Relaxed structures from a DFT study of these cases:
- an O vacancy near the interface of amorphous SiO2 on amorphous InGaZnO4
- an O vacancy with added H near the interface of amorphous SiO2 on amorphous InGaZnO4

They can include metastable forms and reference structures, such as a clean host or a free molecule. Learned potentials proposed many of the starting structures, and made any amorphous part.

A periodic cell (Ga20HIn20O149Si35Zn20, charge +1), relaxed in r2SCAN:
245
Lattice="11 0 0 0 11 0 0 0 26.3236" pbc="T T T"
O 6.858 4.512 0.011
Si 9.297 10.068 0.128
O 4.692 10.256 0.113
O 7.602 9.949 0.176
O 6.681 1.866 0.408
O 9.737 0.53 0.523
O 1.525 7.433 0.534
Zn 8.8 2.134 0.643
O 4.607 3.733 0.553
Zn 0.419 5.745 0.589
Ga 6.25 0.126 0.717
O 2.088 2.475 0.707
O 2.018 10.375 0.805
In 5.392 5.78 0.912
O 9.514 5.973 1.021
O 6.626 7.454 1.161
O 9.97 9.001 1.185
Zn 2.991 3.858 1.909
In 8.609 7.534 1.925
Ga 0.889 8.709 1.894
In 1.837 0.974 2.167
O 1.051 4.705 2.21
O 9.073 3.121 2.278
O 6.042 10.774 2.492
O 4.305 5.394 2.67
Zn 4.59 9.358 2.673
O 2.665 8.441 2.842
Ga 10.702 3.583 2.919
O 10.928 7.465 3.098
O 6.051 2.867 3.182
O 0.688 10.241 3.17
O 3.166 2.519 3.344
O 3.469 10.915 3.275
O 0.554 2.045 3.498
Zn 7.872 2.426 3.599
Zn 3.655 6.975 3.712
O 8.126 8.512 3.714
Ga 5.564 4.527 3.777
In 4.997 1.225 3.897
Zn 0.793 5.902 3.886
Zn 7.338 10.253 3.894
O 7.039 5.624 3.958
O 5.125 8.193 4.228
Ga 2.234 9.837 4.152
O 8.539 0.741 4.313
O 10.363 4.522 4.538
In 10.626 0.571 4.715
In 9.929 8.167 4.796
O 2.41 6.141 4.934
Zn 6.825 7.386 4.929
Ga 2.448 2.22 5.028
O 6.045 10.904 5.275
O 1.762 0.523 5.409
In 8.402 4.881 5.403
O 4.801 4.637 5.455
O 7.322 3.064 5.675
O 2.676 9.003 5.713
O 4.206 1.95 5.765
O 10.48 9.817 5.846
O 8.622 6.895 5.921
Zn 4.986 9.264 5.937
O 0.161 7.016 6.117
O 1.864 3.548 6.216
O 10.098 1.843 6.348
Zn 10.878 3.636 6.349
Ga 3.165 4.964 6.285
Ga 1.887 7.491 6.436
In 7.908 1.013 6.477
Ga 5.691 3.561 6.722
O 6.331 8.071 6.907
Ga 4.479 0.971 7.317
O 9.445 4.728 7.344
In 2.057 10.504 7.275
O 2.923 6.366 7.452
Ga 9.911 6.632 7.486
O 4.278 10.167 7.575
O 6.036 1.842 7.666
O 6.631 4.933 7.687
Ga 7.602 9.291 7.654
O 3.996 3.915 7.849
Zn 10.482 9.476 7.756
O 1.458 8.643 8.117
O 2.845 1.267 8.17
Zn 10.369 1.639 8.32
O 9.147 8.223 8.316
Ga 2.41 3.013 8.421
Zn 5.903 6.804 8.386
O 0.373 0.015 8.51
O 8.44 2.134 8.519
Ga 7.994 3.99 8.586
O 0.572 3.261 8.706
O 0.261 6.243 8.81
In 2.27 7.014 9.368
O 4.369 7.687 9.44
O 6.917 9.342 9.419
Ga 6.609 1.567 9.473
Ga 10.793 4.691 9.625
Zn 4.801 4.176 9.723
In 4.797 9.654 9.738
O 5.065 0.689 10
O 6.588 3.38 9.956
O 8.954 4.796 9.987
Zn 0.97 9.756 10.107
O 3.133 3.05 10.213
H 8.626 0.913 10.391
O 6.379 6.303 10.384
O 3.523 5.595 10.529
O 7.753 0.776 10.793
In 8.487 9.216 10.762
O 2.833 10.141 10.762
O 10.243 10.369 10.826
In 3.206 1.153 11.009
O 1.394 8.016 11.078
Ga 7.954 5.838 11.197
O 0.581 4.953 11.29
Ga 4.802 6.768 11.269
O 9.788 2.451 11.426
Zn 2.426 4.295 11.501
O 9.046 7.27 11.605
Ga 10.639 0.863 11.907
In 7.786 2.796 11.861
O 1.32 1.587 11.994
O 4.782 8.514 12.014
O 5.785 2.49 12.369
In 0.22 6.865 12.367
Zn 10.685 3.787 12.584
O 7.569 4.738 12.612
In 2.74 8.948 12.733
O 7.597 9.423 12.657
O 4.587 5.734 13.043
O 3.663 1.101 13.088
O 9.961 0.008 13.435
O 2.485 4.173 13.432
O 2.215 6.872 13.383
Ga 5.797 9.192 13.491
O 6.011 0.108 13.63
Zn 7.971 0.162 13.554
Si 5.179 1.514 13.551
O 10.254 5.457 13.608
Zn 8.543 7.908 13.552
O 10.43 8.355 13.676
O 1.386 10.13 13.771
O 8.265 2.067 13.941
In 5.927 4.237 13.928
Si 3.146 5.628 13.883
In 1.969 2.041 14.019
O 10.896 2.645 14.121
Si 10.862 9.837 14.178
O 6.714 7.799 14.399
O 4.12 9.221 14.487
O 5.151 2.513 14.796
Si 9.492 2.505 14.942
Si 9.776 5.415 15.161
O 8.681 6.62 15.384
O 9.096 3.987 15.486
O 6.355 5.337 15.535
O 3.455 5.624 15.466
Si 7.035 6.751 15.625
O 10.361 9.96 15.722
O 2.128 2.046 15.993
O 0.054 5.641 16.106
Si 4.083 9.704 16.061
O 9.735 1.497 16.172
O 5.399 10.616 16.256
O 2.764 10.533 16.466
O 7.905 10.731 16.518
Si 9.507 10.969 16.662
Si 3.614 5.111 17.009
O 6.682 7.428 17.042
Si 2.493 1.004 17.142
O 4.419 3.734 17.061
O 4.244 8.466 17.074
Si 6.518 0.181 17.261
O 6.339 1.785 17.406
O 2.111 4.954 17.611
Si 0.587 5.494 17.618
Si 4.985 2.523 17.945
O 4.478 6.116 17.946
Si 5.279 7.508 17.866
O 3.814 1.406 18.007
O 1.29 0.922 18.215
O 9.958 10.739 18.183
O 0.552 6.985 18.258
O 10.604 4.526 18.474
O 6.423 10.534 18.743
Si 10.94 0.702 19.047
O 10.081 2.056 19.265
O 5.731 8.07 19.324
O 5.358 3.089 19.422
O 2.58 8.08 19.602
Si 1.122 7.374 19.707
Si 10.342 3.564 19.75
Si 5.841 9.593 19.914
O 4.312 9.935 20.344
O 3.116 4.042 20.405
O 0.294 0.038 20.466
O 0.134 8.402 20.471
O 1.288 6.02 20.566
O 0.653 3.496 20.684
Si 4.691 3.845 20.667
O 9.11 4.101 20.683
O 5.281 5.341 20.89
Si 3.304 8.792 20.873
Si 1.762 4.574 21.081
Si 0.587 9.713 21.327
O 6.698 9.751 21.268
O 2.151 9.537 21.725
O 4.024 7.623 21.754
O 4.909 2.988 22.022
Si 5.002 6.383 22.094
Si 8.793 3.949 22.263
O 7.494 3.031 22.505
O 6.455 6.961 22.462
O 1.916 4.701 22.678
O 10.792 9.814 22.709
Si 6.717 10.349 22.793
O 6.04 0.817 22.866
O 8.883 8.027 22.885
Si 6.071 2.416 22.982
O 10.108 3.383 23.012
O 8.521 5.391 23.02
O 8.294 10.589 23.125
Si 7.839 6.862 23.241
O 4.364 5.533 23.352
Si 9.413 9.474 23.428
Si 2.91 5.011 23.895
O 6.037 9.369 23.866
O 5.753 2.872 24.511
Si 10.524 3.383 24.58
O 0.694 2.291 24.798
O 2.938 3.632 24.768
O 2.342 6.277 24.755
O 7.564 6.89 24.854
O 9.702 9.448 25.011
O 2.948 0.865 25.14
O 2.797 9.03 25.085
O 10.869 4.873 25.184
Si 2.199 2.316 25.41
O 9.099 3.116 25.353
In 8.685 5.227 25.639
In 6.17 8.421 25.64
Si 2.724 7.52 25.72
Si 3.1 10.418 25.908
Si 5.917 3.184 26.085
O 4.285 7.252 26.198

A periodic cell (Ga20HIn20O149Si35Zn20, charge +3), relaxed in HSE06:
245
Lattice="11 0 0 0 11 0 0 0 26.3236" pbc="T T T"
Si 9.286 10.036 0.134
O 7.619 10.014 0.242
O 4.601 10.237 0.237
O 6.618 1.833 0.381
Zn 0.411 5.687 0.488
O 1.587 7.335 0.534
O 9.817 0.506 0.629
Zn 8.677 2.127 0.581
O 1.878 2.305 0.643
O 4.523 3.647 0.594
Ga 6.175 0.101 0.709
O 1.865 10.222 0.744
In 5.35 5.743 0.891
O 9.5 5.918 0.948
O 6.607 7.447 1.104
O 9.953 8.965 1.155
In 0.753 0.747 1.569
In 8.588 7.473 1.809
Zn 2.812 3.591 1.87
Ga 1.019 8.581 1.893
O 1.023 4.635 2.128
O 9.009 3.15 2.175
O 6.136 10.896 2.562
O 4.391 5.517 2.684
Ga 10.642 3.581 2.843
O 2.739 8.502 2.83
Zn 4.671 9.419 2.764
O 0.027 7.392 3.05
O 6.07 2.986 3.1
O 0.317 1.908 3.209
O 0.619 10.156 3.154
O 3.594 10.941 3.266
Zn 7.734 10.359 3.478
In 4.831 1.481 3.602
Zn 7.862 2.539 3.564
O 3.172 2.8 3.591
O 8.22 8.557 3.562
Zn 3.672 7.027 3.684
Ga 5.585 4.621 3.776
Zn 0.885 5.812 3.819
O 7.093 5.676 3.904
Ga 2.269 9.997 4.058
O 5.179 8.269 4.335
O 8.495 0.842 4.364
O 10.409 4.482 4.489
In 10.679 0.608 4.723
In 10.024 8.166 4.684
Zn 6.898 7.454 4.822
O 2.457 6.134 4.919
Ga 2.659 2.162 5.233
In 8.481 5.012 5.348
O 1.752 0.532 5.361
O 4.854 4.568 5.464
O 7.397 3.217 5.557
O 2.64 9.023 5.618
O 4.418 1.641 5.725
O 8.626 7.026 5.798
O 10.26 9.856 5.818
O 0.188 7.027 6.052
Zn 4.707 8.825 6.163
O 1.972 3.553 6.301
Ga 3.246 4.99 6.279
H 8.785 10.113 6.31
O 10.254 1.873 6.358
Zn 10.976 3.695 6.37
Ga 1.915 7.479 6.39
In 8.162 1.494 6.502
Ga 5.761 3.581 6.763
O 7.936 10.359 6.792
O 6.231 7.86 7.018
O 9.505 4.781 7.242
In 2.133 10.497 7.248
O 3.092 6.452 7.39
Ga 10.037 6.592 7.47
O 4.31 10.122 7.537
Ga 4.608 0.95 7.566
O 6.237 1.833 7.562
O 6.707 4.927 7.677
Ga 7.559 8.822 7.845
Zn 10.602 9.386 7.758
O 4.098 3.903 7.869
O 2.84 1.333 7.961
O 1.506 8.604 7.996
O 9.242 8.123 8.228
Ga 2.464 3.047 8.42
Zn 10.503 1.633 8.462
O 8.593 2.222 8.486
Zn 5.745 6.603 8.476
O 0.444 10.958 8.481
O 0.621 3.28 8.742
Ga 8.023 4.039 8.658
O 0.42 6.166 8.72
In 2.309 7.041 9.361
Ga 6.75 1.527 9.482
O 4.356 7.719 9.496
O 6.961 9.353 9.497
O 5.019 0.75 9.607
Ga 10.84 4.715 9.669
In 4.829 9.661 9.826
O 6.652 3.348 9.907
Zn 4.849 4.113 9.85
O 9.002 4.976 9.904
O 3.147 3.041 10.213
Zn 0.998 9.843 10.231
O 6.324 6.222 10.423
O 3.53 5.596 10.52
O 2.908 10.219 10.778
O 10.309 10.52 10.849
O 7.667 0.775 10.852
O 1.415 8.067 11.044
In 8.387 9.761 10.985
In 3.198 1.208 11.107
Ga 7.968 5.898 11.219
O 0.574 5.043 11.319
Ga 4.788 6.773 11.337
O 9.78 2.605 11.443
Zn 2.398 4.33 11.503
O 8.989 7.357 11.65
Ga 10.598 1.02 11.94
In 7.758 2.663 11.899
O 1.314 1.681 12.015
O 4.801 8.565 12.034
O 5.7 2.476 12.276
In 0.169 6.975 12.346
O 7.586 4.677 12.543
Zn 10.589 3.926 12.638
In 2.754 8.958 12.818
O 7.608 9.539 12.869
O 3.625 1.173 13.147
O 4.587 5.771 13.052
O 9.933 0.094 13.437
O 2.484 4.224 13.431
O 2.223 6.91 13.361
Si 5.157 1.587 13.546
O 10.24 5.578 13.639
Zn 8.537 7.927 13.564
Ga 5.79 9.242 13.565
O 5.953 0.175 13.696
O 10.429 8.441 13.669
O 1.376 10.187 13.722
Zn 7.921 0.216 13.944
In 5.999 4.319 13.918
Si 3.142 5.668 13.894
In 1.931 2.145 14.05
O 8.245 2.139 14.02
O 10.868 2.725 14.132
Si 10.853 9.924 14.153
O 6.673 7.793 14.399
O 4.111 9.236 14.529
O 5.208 2.626 14.748
Si 9.489 2.596 14.991
Si 9.781 5.514 15.197
O 8.68 6.709 15.416
O 9.113 4.082 15.519
O 3.453 5.66 15.469
O 6.393 5.366 15.553
Si 7.031 6.796 15.648
O 10.37 10.051 15.705
O 2.112 2.058 16.007
O 0.066 5.734 16.121
Si 4.066 9.714 16.109
O 9.741 1.574 16.206
O 5.403 10.595 16.301
O 7.901 10.819 16.45
O 2.756 10.556 16.483
Si 9.516 0.036 16.662
Si 3.607 5.132 17.01
O 4.394 3.745 17.053
O 6.659 7.481 17.051
O 4.207 8.475 17.114
Si 2.471 1.022 17.159
Si 6.517 0.198 17.282
O 6.306 1.792 17.429
O 2.104 4.991 17.608
Si 0.585 5.537 17.63
O 4.486 6.12 17.946
Si 5.264 7.521 17.882
O 3.787 1.43 18.023
Si 4.955 2.545 17.953
O 1.263 0.923 18.219
O 9.922 10.767 18.183
O 0.548 7.005 18.306
O 10.589 4.552 18.448
O 6.474 10.528 18.755
Si 10.915 0.72 19.05
O 10.055 2.075 19.244
O 5.727 8.075 19.338
O 5.325 3.126 19.423
O 2.577 8.077 19.648
Si 10.307 3.585 19.711
Si 1.113 7.391 19.753
Si 5.847 9.595 19.916
O 4.32 9.943 20.343
O 3.081 4.092 20.398
O 0.265 0.067 20.473
O 0.133 8.434 20.499
O 9.053 4.106 20.63
O 1.253 6.05 20.636
O 0.606 3.522 20.657
Si 4.649 3.874 20.66
O 5.261 5.358 20.916
Si 3.305 8.816 20.893
Si 1.716 4.581 21.076
O 6.678 9.73 21.294
Si 0.592 9.751 21.329
O 2.156 9.589 21.728
O 4.017 7.655 21.8
O 4.837 2.996 22.01
Si 4.964 6.389 22.117
Si 8.734 3.954 22.199
O 7.411 3.092 22.498
O 6.407 6.961 22.553
O 1.863 4.619 22.682
O 10.796 9.84 22.717
O 6.018 0.836 22.829
Si 6.708 10.379 22.786
O 10.028 3.335 22.944
O 8.855 8.062 22.901
Si 6.006 2.429 22.953
O 8.527 5.403 22.97
O 8.286 10.63 23.096
Si 7.846 6.86 23.224
O 4.301 5.506 23.348
Si 9.401 9.517 23.395
Si 2.864 4.943 23.876
O 6.053 9.463 23.942
O 5.665 2.835 24.5
Si 10.466 3.311 24.492
O 0.625 2.2 24.7
O 2.873 3.563 24.775
O 2.292 6.196 24.755
O 7.612 6.86 24.851
O 9.683 9.549 24.991
O 2.875 0.775 25.143
O 10.804 4.781 25.131
O 2.824 8.963 25.082
Si 2.118 2.233 25.343
O 9.051 3.031 25.29
In 8.639 5.143 25.59
In 6.173 8.334 25.572
Si 2.744 7.442 25.677
Si 3.045 10.346 25.926
Si 5.818 3.148 26.066
O 4.316 7.168 26.093
O 6.771 4.474 26.294

A periodic cell (Ga20HIn20O149Si35Zn20, charge +3), relaxed in HSE06:
245
Lattice="11 0 0 0 11 0 0 0 26.3236" pbc="T T T"
O 6.791 4.424 0.031
Si 9.294 10.037 0.145
O 7.632 9.987 0.304
O 6.619 1.788 0.432
Zn 0.447 5.743 0.424
O 4.565 10.27 0.444
Zn 8.669 2.091 0.54
O 9.832 0.514 0.587
O 1.855 2.347 0.635
O 4.523 3.63 0.598
O 1.607 7.38 0.557
O 1.823 10.256 0.747
Ga 6.22 0.061 0.877
In 5.377 5.718 0.901
O 9.559 5.96 0.998
O 6.702 7.366 1.088
O 10.001 8.975 1.149
In 0.739 0.81 1.571
Zn 2.803 3.633 1.842
In 8.645 7.508 1.904
Ga 0.933 8.659 1.877
O 8.987 3.209 2.079
O 1.022 4.695 2.079
O 4.348 5.544 2.661
Zn 4.526 9.516 2.678
O 6.114 10.917 2.73
Ga 10.601 3.665 2.766
O 2.615 8.559 2.872
O 6.031 3.034 3.085
O 10.926 7.487 3.086
O 0.555 10.259 3.128
O 0.317 2.022 3.185
O 3.486 0.02 3.292
Zn 7.832 2.564 3.452
In 4.804 1.509 3.601
O 3.184 2.878 3.559
Zn 3.636 7.077 3.598
O 8.142 8.565 3.637
Zn 0.838 5.894 3.692
Ga 5.517 4.644 3.782
O 7.022 5.712 3.917
Ga 2.166 10.069 4.085
Zn 7.474 10.312 4.099
O 8.504 0.936 4.262
O 5.076 8.347 4.254
O 10.33 4.619 4.388
In 10.621 0.689 4.66
Zn 6.785 7.463 4.809
In 9.936 8.267 4.752
O 2.401 6.172 4.852
Ga 2.594 2.245 5.17
In 8.41 5.041 5.349
O 1.703 0.624 5.359
O 7.331 3.247 5.537
O 4.801 4.65 5.477
O 4.356 1.754 5.714
O 2.504 9.097 5.678
O 10.434 9.941 5.787
O 8.583 7.043 5.873
Zn 4.627 8.936 6.066
O 10.175 2.051 6.21
O 1.898 3.634 6.21
Zn 10.946 3.842 6.17
O 0.126 7.18 6.152
Ga 1.885 7.452 6.188
Ga 3.188 5.007 6.302
O 7.42 10.373 6.256
In 8.087 1.419 6.369
Ga 5.732 3.589 6.704
O 6.101 7.838 6.864
O 9.496 4.835 7.234
In 1.954 10.611 7.259
O 2.93 6.515 7.361
Ga 4.531 1 7.503
O 6.168 1.866 7.512
Ga 9.904 6.701 7.486
Ga 7.444 8.976 7.489
O 4.192 10.178 7.474
O 6.659 4.925 7.672
Zn 10.482 9.52 7.695
O 4.023 3.992 7.88
O 2.773 1.393 7.982
Zn 10.478 1.942 8.216
O 9.091 8.305 8.162
O 8.532 2.223 8.338
O 0.157 0.191 8.377
Zn 5.71 6.644 8.381
O 1.436 8.904 8.399
Ga 2.487 3.086 8.553
Ga 8.014 4.021 8.573
O 0.67 3.418 8.818
O 0.262 6.353 8.813
O 6.838 9.393 9.211
In 2.245 7.07 9.337
Ga 6.765 1.469 9.351
O 5.009 0.763 9.528
O 4.338 7.705 9.472
In 4.747 9.682 9.601
Ga 10.803 4.83 9.687
H 10.547 10.917 9.74
Zn 4.93 4.201 9.828
O 6.695 3.269 9.894
O 8.949 4.943 9.878
O 3.283 3.064 10.284
O 6.121 5.985 10.348
Zn 1.24 9.679 10.272
O 7.779 0.65 10.636
O 3.348 5.664 10.562
O 10.456 10.539 10.677
In 8.237 9.558 10.758
O 3.051 10.248 10.876
Ga 7.822 5.829 11.111
In 3.505 1.239 11.209
O 1.564 8.008 11.225
Ga 4.688 6.759 11.307
O 9.767 2.558 11.407
O 0.526 5.031 11.378
O 8.629 7.432 11.424
Zn 2.358 4.268 11.522
In 7.706 2.543 11.776
Ga 10.724 1.073 11.911
O 1.447 1.682 12.003
O 5.657 2.038 12.108
O 4.848 8.453 12.123
O 7.576 4.578 12.46
Zn 10.427 3.934 12.621
In 0.454 6.849 12.563
O 7.582 9.556 12.715
In 2.874 8.967 12.876
O 4.642 5.683 13.047
O 10.008 0.018 13.265
O 3.657 1.064 13.322
Zn 8.531 7.911 13.358
O 2.502 4.194 13.459
O 2.334 6.876 13.534
O 10.399 8.382 13.511
Si 5.223 1.469 13.585
Ga 5.854 9.183 13.611
Zn 7.998 0.17 13.738
O 10.15 5.598 13.657
O 1.397 10.073 13.756
O 6.024 0.088 13.896
O 8.277 2.077 13.916
Si 3.241 5.585 13.943
In 6.141 4.4 13.98
In 1.958 2.141 14.066
O 10.869 2.686 14.064
Si 10.85 9.846 14.064
O 6.888 7.824 14.446
O 5.387 2.661 14.623
O 4.192 9.168 14.606
Si 9.492 2.527 14.928
Si 9.803 5.454 15.256
O 9.101 4.008 15.468
O 3.591 5.561 15.502
O 6.478 5.44 15.611
O 10.256 9.958 15.572
O 8.803 6.665 15.654
Si 7.172 6.846 15.746
O 2.155 2.045 16.025
O 9.743 1.478 16.116
O 0.171 5.548 16.085
Si 4.097 9.666 16.179
O 5.414 10.543 16.439
O 2.783 10.53 16.494
O 7.916 10.733 16.582
Si 9.521 10.951 16.623
Si 3.712 5.068 17.05
O 4.509 3.685 17.068
O 6.686 7.555 17.096
Si 2.527 1.002 17.171
O 4.186 8.414 17.179
Si 6.553 0.142 17.387
O 6.372 1.745 17.502
O 2.202 4.934 17.63
Si 0.667 5.435 17.62
Si 5.29 7.501 17.932
O 3.843 1.396 18.038
Si 5.02 2.497 18.013
O 4.585 6.06 17.982
O 10.07 10.678 18.095
O 1.347 0.921 18.256
O 0.575 6.92 18.262
O 10.671 4.45 18.433
O 6.49 10.511 18.877
Si 10.976 0.654 19.021
O 10.09 1.99 19.206
O 5.732 8.041 19.397
O 5.34 3.091 19.484
O 2.559 8.012 19.649
Si 10.349 3.493 19.698
Si 1.093 7.326 19.727
Si 5.828 9.557 19.994
O 3.095 4.085 20.443
O 4.284 9.895 20.366
O 0.105 8.37 20.466
O 0.273 10.993 20.45
O 9.068 3.996 20.575
O 1.207 5.984 20.61
O 0.631 3.445 20.674
Si 4.66 3.854 20.713
Si 3.275 8.756 20.9
O 5.292 5.331 20.958
Si 1.708 4.543 21.099
Si 0.563 9.678 21.317
O 6.622 9.67 21.389
O 2.117 9.505 21.739
O 3.991 7.605 21.808
O 4.832 2.982 22.065
Si 4.965 6.368 22.147
Si 8.734 3.919 22.15
O 7.419 3.054 22.489
O 6.379 6.978 22.611
O 1.846 4.646 22.705
O 10.763 9.8 22.699
O 8.521 5.406 22.796
O 5.998 0.817 22.861
O 10.03 3.34 22.926
O 8.825 8.052 22.901
Si 6.686 10.363 22.856
Si 6.018 2.411 22.985
O 8.27 10.622 23.123
Si 7.855 6.812 23.196
O 4.301 5.492 23.375
Si 9.377 9.496 23.402
Si 2.857 4.958 23.899
O 6.044 9.485 24.049
O 5.708 2.816 24.536
Si 10.468 3.325 24.472
O 0.638 2.217 24.678
O 2.879 3.575 24.783
O 2.313 6.217 24.795
O 7.662 6.762 24.828
O 9.651 9.517 25
O 10.795 4.797 25.118
O 2.888 8.993 25.138
O 2.909 0.794 25.188
Si 2.123 2.244 25.345
O 9.057 3.037 25.275
In 6.28 8.271 25.592
In 8.657 5.119 25.709
Si 2.783 7.467 25.718
Si 3.06 10.374 25.998
Si 5.829 3.108 26.108
O 4.352 7.173 26.134

A periodic cell (Ga20HIn20O149Si35Zn20, net moment 1 μB), relaxed in HSE06:
245
Lattice="11 0 0 0 11 0 0 0 26.3236" pbc="T T T"
O 4.756 10.316 0.024
Si 9.311 10.054 0.09
O 7.621 9.96 0.174
O 9.777 0.523 0.381
O 6.726 1.885 0.403
Zn 8.865 2.124 0.517
O 1.547 7.482 0.517
O 4.647 3.734 0.558
Zn 0.432 5.788 0.582
Ga 6.275 0.147 0.726
O 2.151 2.492 0.717
O 2.136 10.445 0.825
In 5.382 5.789 0.916
O 9.528 6.037 0.984
O 6.623 7.459 1.112
O 9.982 9.029 1.18
In 8.591 7.576 1.864
Ga 0.918 8.693 1.919
Zn 2.999 3.856 1.968
O 9.086 3.202 2.107
In 1.913 0.994 2.204
O 1.056 4.707 2.178
O 6.059 10.774 2.495
O 4.305 5.386 2.675
Zn 4.631 9.359 2.722
Ga 10.708 3.562 2.842
O 2.73 8.44 2.835
O 10.981 7.455 3.09
O 6.001 2.813 3.192
O 0.739 10.208 3.158
O 0.444 1.963 3.33
Zn 7.862 2.439 3.329
O 3.124 2.508 3.438
O 3.526 10.915 3.365
O 8.139 8.515 3.657
Ga 5.541 4.484 3.794
Zn 3.677 6.972 3.753
Zn 7.439 10.287 3.846
O 7 5.597 3.897
Zn 0.808 5.866 3.873
In 5.049 1.182 4.034
Ga 2.263 9.811 4.147
O 8.559 0.851 4.208
O 5.138 8.218 4.303
O 10.371 4.472 4.483
In 10.63 0.559 4.668
In 9.932 8.135 4.752
O 2.411 6.123 4.949
Zn 6.836 7.364 4.857
Ga 2.531 2.172 5.161
In 8.419 4.889 5.3
O 6.249 10.909 5.321
O 1.705 0.527 5.419
O 4.744 4.553 5.457
O 7.249 3.175 5.631
O 2.623 8.998 5.717
O 8.6 6.885 5.837
O 10.299 9.829 5.788
O 4.222 1.825 5.902
Zn 5.098 9.313 6.001
O 0.165 7.016 6.096
In 7.905 1.279 6.318
O 10.062 1.802 6.32
O 1.849 3.526 6.265
Zn 10.854 3.593 6.319
Ga 3.141 4.943 6.307
Ga 1.901 7.468 6.448
Ga 5.652 3.543 6.759
O 6.285 7.972 6.983
O 9.411 4.699 7.264
H 8.02 10.382 7.26
In 2.072 10.488 7.266
O 2.982 6.367 7.456
Ga 9.959 6.53 7.452
Ga 4.491 0.99 7.649
O 6.121 1.82 7.632
O 4.264 10.158 7.58
O 6.56 4.908 7.732
Zn 10.521 9.379 7.667
O 3.974 3.867 7.892
Ga 7.603 8.897 7.854
O 1.469 8.602 8.097
O 2.745 1.255 8.22
Zn 10.353 1.579 8.337
O 9.223 8.084 8.251
O 8.451 2.132 8.443
Zn 5.724 6.659 8.405
Ga 2.363 3.014 8.469
O 0.337 10.932 8.468
Ga 7.965 3.99 8.586
O 0.329 6.128 8.748
O 0.526 3.21 8.758
In 2.253 6.983 9.379
Ga 6.756 1.506 9.467
O 4.333 7.685 9.487
O 6.918 9.293 9.528
O 5.006 0.73 9.729
Ga 10.772 4.657 9.665
Zn 4.814 4.118 9.793
In 4.776 9.642 9.751
O 6.617 3.326 9.943
O 8.934 4.878 9.915
Zn 0.96 9.759 10.109
O 3.109 3.048 10.256
O 6.312 6.224 10.425
O 3.499 5.592 10.555
O 2.856 10.158 10.784
O 7.656 0.764 10.888
In 8.361 9.741 10.941
O 10.305 10.423 10.889
In 3.169 1.161 11.035
O 1.382 8.024 11.071
Ga 7.941 5.863 11.196
O 0.535 5.003 11.319
Ga 4.776 6.766 11.309
O 9.78 2.557 11.465
Zn 2.374 4.322 11.522
O 8.989 7.297 11.662
In 7.754 2.7 11.84
Ga 10.593 0.957 11.904
O 1.299 1.623 12.024
O 4.77 8.528 12.05
In 0.128 6.938 12.336
O 5.732 2.528 12.371
Zn 10.593 3.878 12.642
O 7.594 4.68 12.57
In 2.711 8.938 12.749
O 7.58 9.508 12.834
O 3.626 1.162 13.1
O 4.57 5.748 13.07
O 2.198 6.892 13.384
O 9.936 0.074 13.452
O 2.464 4.207 13.458
Zn 8.511 7.905 13.532
Ga 5.767 9.223 13.538
Si 5.138 1.571 13.565
O 5.945 0.162 13.689
O 10.251 5.533 13.662
O 10.399 8.409 13.692
Zn 7.919 0.231 13.782
O 1.372 10.14 13.765
In 5.962 4.265 13.89
Si 3.127 5.657 13.898
In 1.935 2.105 14.023
O 8.246 2.131 14.023
O 10.879 2.712 14.164
Si 10.841 9.89 14.162
O 6.669 7.788 14.412
O 4.1 9.237 14.521
O 5.136 2.582 14.794
Si 9.488 2.571 14.993
Si 9.774 5.48 15.204
O 8.668 6.667 15.424
O 6.37 5.334 15.525
O 3.432 5.664 15.484
O 9.117 4.049 15.553
Si 7.021 6.758 15.63
O 10.369 10.027 15.723
O 2.11 2.028 15.994
O 0.052 5.721 16.142
Si 4.073 9.71 16.088
O 9.738 1.556 16.221
O 5.396 10.61 16.295
O 2.763 10.535 16.508
O 7.906 10.794 16.487
Si 9.514 0.019 16.665
Si 3.603 5.141 17.014
O 4.396 3.759 17.076
O 6.668 7.426 17.052
O 4.235 8.473 17.096
Si 2.482 1.012 17.153
Si 6.52 0.207 17.263
O 6.318 1.804 17.41
O 2.106 4.986 17.628
Si 0.589 5.537 17.639
Si 4.967 2.546 17.946
Si 5.276 7.519 17.875
O 3.798 1.433 18.015
O 4.471 6.132 17.96
O 1.289 0.916 18.237
O 9.938 10.767 18.191
O 0.562 7.016 18.3
O 10.605 4.558 18.479
O 6.47 10.555 18.742
Si 10.935 0.71 19.057
O 10.1 2.077 19.271
O 5.744 8.097 19.321
O 5.357 3.107 19.42
O 2.597 8.131 19.611
Si 10.349 3.587 19.744
Si 1.159 7.396 19.735
Si 5.873 9.616 19.905
O 4.349 9.971 20.342
O 0.271 0.039 20.477
O 3.122 4 20.452
O 0.171 8.405 20.518
O 1.365 6.04 20.574
O 0.654 3.536 20.678
Si 4.704 3.85 20.676
O 9.108 4.108 20.664
O 5.253 5.364 20.872
Si 3.332 8.84 20.873
Si 1.778 4.582 21.097
Si 0.612 9.733 21.346
O 6.736 9.776 21.25
O 4.044 7.667 21.747
O 2.184 9.6 21.717
O 4.974 3.004 22.023
Si 5.003 6.409 22.076
Si 8.822 3.963 22.249
O 6.465 6.959 22.432
O 7.549 3.02 22.514
O 1.912 4.718 22.693
O 10.83 9.811 22.735
O 8.893 8.031 22.823
Si 6.762 10.359 22.777
O 6.086 0.825 22.865
Si 6.122 2.421 22.988
O 10.162 3.432 22.973
O 8.533 5.407 22.974
O 8.34 10.594 23.102
Si 7.853 6.87 23.206
O 4.356 5.568 23.329
Si 9.432 9.454 23.409
O 6.095 9.363 23.833
Si 2.909 5.063 23.897
O 5.795 2.874 24.511
Si 10.564 3.456 24.545
O 2.348 6.35 24.72
O 0.728 2.37 24.809
O 2.958 3.701 24.789
O 7.588 6.905 24.813
O 9.678 9.368 24.992
O 2.966 0.921 25.108
O 2.821 9.089 25.083
O 10.88 4.939 25.155
O 9.124 3.18 25.277
Si 2.233 2.368 25.423
In 8.694 5.26 25.638
In 6.179 8.44 25.617
Si 2.743 7.577 25.706
Si 3.153 10.483 25.89
Si 5.952 3.202 26.085
O 4.295 7.271 26.171
O 6.869 4.545 26.312
